Relaxed crystal structures

InGaS2 (R3m), relaxed in r2SCAN:
{"group": "R3m", "cell": {"a": 3.732, "c": 24.809}, "sites": [["Ga", "3a", 0, 0, 0], ["In", "3a", 0, 0, 0.1059], ["S", "3a", 0, 0, 0.8232], ["S", "3a", 0, 0, 0.6262]]}

CuGaS2 (Pna21), relaxed in r2SCAN:
{"group": "Pna2_1", "cell": {"a": 6.442, "b": 7.491, "c": 6.169}, "sites": [["Ga", "4a", 0.079, 0.1256, 0], ["Cu", "4a", 0.0873, 0.6258, 0.0053], ["S", "4a", 0.0794, 0.1264, 0.3729], ["S", "4a", 0.0855, 0.6233, 0.3755]]}

AgGaS2 (Pmc21), relaxed in r2SCAN:
{"group": "Pmc2_1", "cell": {"a": 3.722, "b": 7.113, "c": 6.503}, "sites": [["Ga", "2a", 0, 0.3499, 0], ["Ag", "2b", 0.5, 0.837, 1.0165], ["S", "2a", 0, 0.362, 0.352], ["S", "2b", 0.5, 0.8206, 0.4035]]}

AgInS2 (P41212), relaxed in r2SCAN:
{"group": "P4_12_12", "cell": {"a": 7.003, "c": 8.423}, "sites": [["In", "4a", 0.1788, 0.1788, 0], ["Ag", "4a", 0.8162, 0.8162, 0], ["S", "8b", 0.3213, 0.3069, 0.7556]]}

AgInS2 (P212121), relaxed in r2SCAN:
{"group": "P2_12_12_1", "cell": {"a": 6.718, "b": 7.052, "c": 8.375}, "sites": [["In", "4a", 0.394, 0.2111, 0.1275], ["Ag", "4a", 0.1272, 0.7702, 0.1336], ["S", "4a", 0.5293, 0.3557, 0.883], ["S", "4a", 0.5025, 0.3674, 0.3749]]}

CuGaS2 (Pca21), relaxed in r2SCAN:
{"group": "Pca2_1", "cell": {"a": 6.45, "b": 7.509, "c": 12.287}, "sites": [["Ga", "4a", 0.911, 0.8748, 0], ["Cu", "4a", 0.9156, 0.3763, 0.0003], ["Cu", "4a", 0.2465, 0.8746, 0.2521], ["Ga", "4a", 0.2477, 0.3755, 0.2498], ["S", "4a", 0.9112, 0.875, 0.1874], ["S", "4a", 0.9133, 0.3744, 0.1872], ["S", "4a", 0.2532, 0.8743, 0.4377], ["S", "4a", 0.2512, 0.3758, 0.4364]]}
